Relaxed crystal structures

Ga8C (P63/mmc), relaxed in r2SCAN:
{"group": "P6_3/mmc", "cell": {"a": 3.503, "c": 29.482}, "sites": [["Ga", "2a", 0, 0, 0], ["Ga", "2c", "1/3", "2/3", 0.25], ["Ga", "4e", 0, 0, 0.1772], ["Ga", "4f", "1/3", "2/3", 0.1212], ["Ga", "4f", "1/3", "2/3", 0.56], ["C", "2b", 0, 0, 0.25]]}

Ga8C (P21/c), relaxed in r2SCAN:
{"group": "P2_1/c", "cell": {"a": 67.039, "b": 4.73, "c": 4.284, "beta": 89.97}, "sites": [["Ga", "4e", 0.0177, 0.0818, -0.0001], ["Ga", "4e", 0.0393, 0.5819, -0.0003], ["Ga", "4e", 0.0747, 0.0819, 0.4995], ["Ga", "4e", 0.0963, 0.5819, 0.4993], ["Ga", "4e", 0.1316, 0.0817, -0.0009], ["Ga", "4e", 0.1533, 0.5817, -0.0011], ["Ga", "4e", 0.1887, 0.0818, 0.4987], ["Ga", "4e", 0.2103, 0.5815, 0.4985], ["Ga", "4e", 0.2458, 0.0817, -0.0018], ["Ga", "4e", 0.2675, 0.5811, -0.002], ["Ga", "4e", 0.303, 0.0814, 0.4977], ["Ga", "4e", 0.3249, 0.5806, 0.4975], ["Ga", "4e", 0.3606, 0.0796, -0.003], ["Ga", "4e", 0.3831, 0.5805, -0.0032], ["Ga", "4e", 0.4195, 0.0768, 0.496], ["Ga", "4e", 0.4436, 0.5921, 0.4959], ["C", "4e", 0.4999, 0.375, 0.0845], ["C", "4e", 0.5001, 0.875, 0.0846]]}

Ga8C (C2), relaxed in r2SCAN:
{"group": "C2", "cell": {"a": 4.37, "b": 7.544, "c": 59.951, "beta": 89.29}, "sites": [["Ga", "4c", 0.2453, 0.1556, 0.0255], ["Ga", "4c", 0.2476, 0.844, 0.0127], ["Ga", "4c", 0.2388, 0.3438, 0.0637], ["Ga", "4c", 0.2412, 0.6555, 0.0508], ["Ga", "4c", 0.2323, 0.1557, 0.1019], ["Ga", "4c", 0.2342, 0.8441, 0.089], ["Ga", "4c", 0.2255, 0.344, 0.14], ["Ga", "4c", 0.2279, 0.6557, 0.1272], ["Ga", "4c", 0.2193, 0.1553, 0.1782], ["Ga", "4c", 0.2215, 0.8437, 0.1654], ["Ga", "4c", 0.2124, 0.3438, 0.2164], ["Ga", "4c", 0.2142, 0.6554, 0.2035], ["Ga", "4c", 0.2061, 0.1553, 0.2546], ["Ga", "4c", 0.2087, 0.8438, 0.2417], ["Ga", "4c", 0.2002, 0.3434, 0.2927], ["Ga", "4c", 0.202, 0.6552, 0.2799], ["Ga", "4c", 0.1928, 0.157, 0.331], ["Ga", "4c", 0.1943, 0.8463, 0.318], ["Ga", "4c", 0.1904, 0.3454, 0.369], ["Ga", "4c", 0.1934, 0.6559, 0.3563], ["Ga", "4c", 0.1692, 0.1422, 0.4061], ["Ga", "4c", 0.1735, 0.8267, 0.3959], ["Ga", "4c", 0.2978, 0.376, 0.4396], ["Ga", "4c", 0.2773, 0.705, 0.4386], ["C", "4c", 0.3334, 0.0698, 0.5], ["C", "4c", 0.3334, 0.4032, 0.5], ["C", "4c", 0.3333, 0.7365, 0.5]]}

Ga8C (P-1), relaxed in r2SCAN:
{"group": "P-1", "cell": {"a": 4.343, "b": 4.691, "c": 66.46, "alpha": 88.98, "beta": 90.21, "gamma": 90.01}, "sites": [["Ga", "2i", 0.7659, 0.4122, 0.0089], ["Ga", "2i", 0.4866, 0.9095, 0.0198], ["Ga", "2i", 0.0183, 0.076, 0.0376], ["Ga", "2i", 0.7388, 0.5732, 0.0485], ["Ga", "2i", 0.2706, 0.3977, 0.0663], ["Ga", "2i", 0.9911, 0.8949, 0.0772], ["Ga", "2i", 0.5228, 0.0616, 0.095], ["Ga", "2i", 0.2434, 0.5588, 0.1059], ["Ga", "2i", 0.775, 0.3832, 0.1237], ["Ga", "2i", 0.496, 0.8804, 0.1346], ["Ga", "2i", 0.0276, 0.0475, 0.1524], ["Ga", "2i", 0.7486, 0.5446, 0.1633], ["Ga", "2i", 0.2799, 0.3688, 0.1811], ["Ga", "2i", 0.0018, 0.866, 0.192], ["Ga", "2i", 0.5332, 0.0337, 0.2098], ["Ga", "2i", 0.255, 0.5304, 0.2207], ["Ga", "2i", 0.7862, 0.3543, 0.2385], ["Ga", "2i", 0.5082, 0.8519, 0.2494], ["Ga", "2i", 0.0399, 0.0197, 0.2673], ["Ga", "2i", 0.7598, 0.5161, 0.2782], ["Ga", "2i", 0.2906, 0.3413, 0.296], ["Ga", "2i", 0.0105, 0.8384, 0.3069], ["Ga", "2i", 0.5416, 0.0062, 0.3247], ["Ga", "2i", 0.2583, 0.5025, 0.3355], ["Ga", "2i", 0.7883, 0.3277, 0.3534], ["Ga", "2i", 0.5096, 0.8233, 0.3644], ["Ga", "2i", 0.0396, -0.0057, 0.3821], ["Ga", "2i", 0.7685, 0.4983, 0.3933], ["Ga", "2i", 0.2947, 0.3058, 0.4102], ["Ga", "2i", 0.0702, 0.7971, 0.4229], ["Ga", "2i", 0.6013, 0.0182, 0.4389], ["Ga", "2i", 0.4885, 0.5184, 0.4482], ["C", "2i", 0.335, 0, 0.5], ["C", "2i", 0.3349, 0.5, 0.5], ["C", "2i", 0.1648, 0.2498, 0.5], ["C", "2i", 0.1649, 0.7502, 0.5]]}

Ga8C (P21/c), relaxed in r2SCAN:
{"group": "P2_1/c", "cell": {"a": 66.258, "b": 4.713, "c": 4.339, "beta": 89.79}, "sites": [["Ga", "4e", 0.0108, 0.5832, 0.7495], ["Ga", "4e", 0.0466, 0.0833, 0.2472], ["Ga", "4e", 0.0682, 0.5833, 0.2459], ["Ga", "4e", 0.104, 0.0832, 0.7437], ["Ga", "4e", 0.1257, 0.5833, 0.7426], ["Ga", "4e", 0.1614, 0.0832, 0.2406], ["Ga", "4e", 0.1831, 0.5833, 0.2392], ["Ga", "4e", 0.2189, 0.083, 0.7373], ["Ga", "4e", 0.2406, 0.5832, 0.7362], ["Ga", "4e", 0.2764, 0.0828, 0.234], ["Ga", "4e", 0.2981, 0.583, 0.2337], ["Ga", "4e", 0.3339, 0.0839, 0.7303], ["Ga", "4e", 0.3557, 0.586, 0.7283], ["Ga", "4e", 0.3915, 0.0887, 0.2198], ["Ga", "4e", 0.4143, 0.5904, 0.2453], ["Ga", "4e", 0.4451, 0.1313, 0.4731], ["C", "4e", 0.5, 0.3749, 0.0849], ["C", "4e", 0.4999, 0.8751, 0.0848]]}

Ga8C (P21/m), relaxed in r2SCAN:
{"group": "P2_1/m", "cell": {"a": 4.046, "b": 2.613, "c": 121.665, "beta": 90.75}, "sites": [["Ga", "2e", 0.2526, 0.25, 0.0067], ["Ga", "2e", 0.7587, 0.25, 0.0224], ["Ga", "2e", 0.264, 0.75, 0.0358], ["Ga", "2e", 0.7701, 0.75, 0.0514], ["Ga", "2e", 0.2753, 0.25, 0.0648], ["Ga", "2e", 0.7814, 0.25, 0.0805], ["Ga", "2e", 0.2867, 0.75, 0.0939], ["Ga", "2e", 0.7927, 0.75, 0.1096], ["Ga", "2e", 0.298, 0.25, 0.123], ["Ga", "2e", 0.8041, 0.25, 0.1386], ["Ga", "2e", 0.3093, 0.75, 0.152], ["Ga", "2e", 0.8154, 0.75, 0.1677], ["Ga", "2e", 0.3206, 0.25, 0.1811], ["Ga", "2e", 0.8268, 0.25, 0.1968], ["Ga", "2e", 0.332, 0.75, 0.2102], ["Ga", "2e", 0.8381, 0.75, 0.2258], ["Ga", "2e", 0.3433, 0.25, 0.2393], ["Ga", "2e", 0.8494, 0.25, 0.2549], ["Ga", "2e", 0.3546, 0.75, 0.2683], ["Ga", "2e", 0.8608, 0.75, 0.284], ["Ga", "2e", 0.366, 0.25, 0.2974], ["Ga", "2e", 0.8721, 0.25, 0.3131], ["Ga", "2e", 0.3774, 0.75, 0.3266], ["Ga", "2e", 0.8835, 0.75, 0.3422], ["Ga", "2e", 0.3887, 0.25, 0.3555], ["Ga", "2e", 0.8949, 0.25, 0.3713], ["Ga", "2e", 0.4002, 0.75, 0.3848], ["Ga", "2e", 0.9063, 0.75, 0.4002], ["Ga", "2e", 0.4116, 0.25, 0.4137], ["Ga", "2e", 0.9179, 0.25, 0.4295], ["Ga", "2e", 0.4235, 0.75, 0.4434], ["Ga", "2e", 0.9283, 0.25, 0.4557], ["C", "2e", 0.1179, 0.25, 0.4856], ["C", "2e", 0.7787, 0.25, 0.4856], ["C", "2e", 0.6179, 0.75, 0.4856], ["C", "2e", 0.2787, 0.75, 0.4856]]}

Ga8C (C2/m), relaxed in r2SCAN:
{"group": "C2/m", "cell": {"a": 7.63, "b": 4.286, "c": 40.594, "beta": 94.07}, "sites": [["Ga", "4i", 0.1586, 0, 0.0093], ["Ga", "4i", 0.3708, 0, 0.0665], ["Ga", "4i", 0.6736, 0, 0.0479], ["Ga", "4i", 0.202, 0, 0.1236], ["Ga", "4i", 0.8848, 0, 0.1051], ["Ga", "4i", 0.4146, 0, 0.1808], ["Ga", "4i", 0.7177, 0, 0.1624], ["Ga", "4i", 0.2436, 0, 0.2379], ["Ga", "4i", 0.9257, 0, 0.2198], ["Ga", "4i", 0.4543, 0, 0.2952], ["Ga", "4i", 0.761, 0, 0.2776], ["Ga", "4i", 0.3026, 0, 0.3535], ["Ga", "4i", 0.9867, 0, 0.3348], ["Ga", "4i", 0.4733, 0, 0.4149], ["Ga", "4i", 0.7852, 0, 0.3896], ["Ga", "4i", 0.793, 0, 0.4514], ["C", "8j", 0.2626, 0.1613, 0.4853]]}

Ga8C (C2/m), relaxed in r2SCAN:
{"group": "C2/m", "cell": {"a": 7.522, "b": 4.34, "c": 60.76, "beta": 89.65}, "sites": [["Ga", "4i", 0.1555, 0, 0.0064], ["Ga", "4i", 0.3422, 0, 0.0442], ["Ga", "4i", 0.6544, 0, 0.0315], ["Ga", "4i", 0.1516, 0, 0.082], ["Ga", "4i", 0.8406, 0, 0.0693], ["Ga", "4i", 0.3383, 0, 0.1199], ["Ga", "4i", 0.6506, 0, 0.1072], ["Ga", "4i", 0.1481, 0, 0.1578], ["Ga", "4i", 0.8371, 0, 0.1451], ["Ga", "4i", 0.3346, 0, 0.1956], ["Ga", "4i", 0.6468, 0, 0.1829], ["Ga", "4i", 0.1441, 0, 0.2335], ["Ga", "4i", 0.833, 0, 0.2208], ["Ga", "4i", 0.3315, 0, 0.2714], ["Ga", "4i", 0.6439, 0, 0.2588], ["Ga", "4i", 0.1414, 0, 0.3094], ["Ga", "4i", 0.8304, 0, 0.2968], ["Ga", "4i", 0.3299, 0, 0.3473], ["Ga", "4i", 0.6424, 0, 0.335], ["Ga", "4i", 0.1402, 0, 0.3856], ["Ga", "4i", 0.8247, 0, 0.3736], ["Ga", "4i", 0.3053, 0, 0.4288], ["Ga", "4i", 0.636, 0, 0.4123], ["Ga", "4i", -0.0364, 0, 0.4426], ["C", "4h", 0, 0.3334, 0.5], ["C", "8j", 0.3333, 0.3333, 0.5]]}

Ga8C (P21), relaxed in r2SCAN:
{"group": "P2_1", "cell": {"a": 4.337, "b": 4.712, "c": 66.182, "beta": 91.4}, "sites": [["Ga", "2a", 0.86, 0.9145, 0.0052], ["Ga", "2a", 0.4002, 0.0854, 0.0235], ["Ga", "2a", 0.1206, 0.5855, 0.034], ["Ga", "2a", 0.6609, 0.4146, 0.0523], ["Ga", "2a", 0.3812, 0.9145, 0.0627], ["Ga", "2a", 0.9212, 0.0855, 0.081], ["Ga", "2a", 0.642, 0.5856, 0.0915], ["Ga", "2a", 0.1822, 0.4147, 0.1098], ["Ga", "2a", 0.903, 0.9148, 0.1203], ["Ga", "2a", 0.443, 0.0856, 0.1386], ["Ga", "2a", 0.1634, 0.5857, 0.149], ["Ga", "2a", 0.7038, 0.4147, 0.1673], ["Ga", "2a", 0.4242, 0.915, 0.1778], ["Ga", "2a", 0.9645, 0.0857, 0.1961], ["Ga", "2a", 0.684, 0.5859, 0.2065], ["Ga", "2a", 0.2244, 0.4151, 0.2248], ["Ga", "2a", 0.9442, 0.9154, 0.2354], ["Ga", "2a", 0.4841, 0.0852, 0.2537], ["Ga", "2a", 0.2026, 0.5858, 0.264], ["Ga", "2a", 0.7419, 0.4157, 0.2823], ["Ga", "2a", 0.4627, 0.9158, 0.2929], ["Ga", "2a", 1.0024, 0.0867, 0.3112], ["Ga", "2a", 0.7219, 0.5874, 0.3215], ["Ga", "2a", 0.2601, 0.4169, 0.3397], ["Ga", "2a", 0.9901, 0.9181, 0.3506], ["Ga", "2a", 0.5307, 0.093, 0.3691], ["Ga", "2a", 0.2721, 0.6021, 0.3789], ["Ga", "2a", 0.8045, 0.4303, 0.3963], ["Ga", "2a", 1.1261, 0.751, 0.4486], ["Ga", "2a", 0.5583, 0.9416, 0.4096], ["Ga", "2a", 1.1148, 0.2105, 0.4287], ["Ga", "2a", 0.6224, 0.5228, 0.436], ["C", "2a", 0.335, -0.0561, 0.5], ["C", "2a", 0.3349, 0.4437, 0.5], ["C", "2a", 0.1653, 0.1938, 0.5], ["C", "2a", 0.1652, 0.6938, 0.5]]}

Ga8C (C2/c), relaxed in r2SCAN:
{"group": "C2/c", "cell": {"a": 133.239, "b": 4.365, "c": 4.7, "beta": 92.87}, "sites": [["Ga", "8f", 0.0277, 0.0686, 0.0476], ["Ga", "8f", 0.0444, 0.3451, 0.0979], ["Ga", "8f", 0.0554, 0.1584, 0.59], ["Ga", "8f", 0.0731, 0.3414, 0.6307], ["Ga", "8f", 0.0841, 0.1604, 0.103], ["Ga", "8f", 0.1018, 0.3395, 0.1464], ["Ga", "8f", 0.1127, 0.161, 0.6241], ["Ga", "8f", 0.1304, 0.3394, 0.6682], ["Ga", "8f", 0.1412, 0.1606, 0.1464], ["Ga", "8f", 0.159, 0.3391, 0.1904], ["Ga", "8f", 0.1698, 0.1609, 0.6709], ["Ga", "8f", 0.1875, 0.339, 0.7141], ["Ga", "8f", 0.1983, 0.1609, 0.1946], ["Ga", "8f", 0.216, 0.339, 0.2376], ["Ga", "8f", 0.2269, 0.1609, 0.7175], ["Ga", "8f", 0.2446, 0.339, 0.7604], ["C", "4e", 0, 0.335, 0.25], ["C", "4e", 0, 0.665, 0.25], ["C", "8f", 0, 0.1651, 0]]}
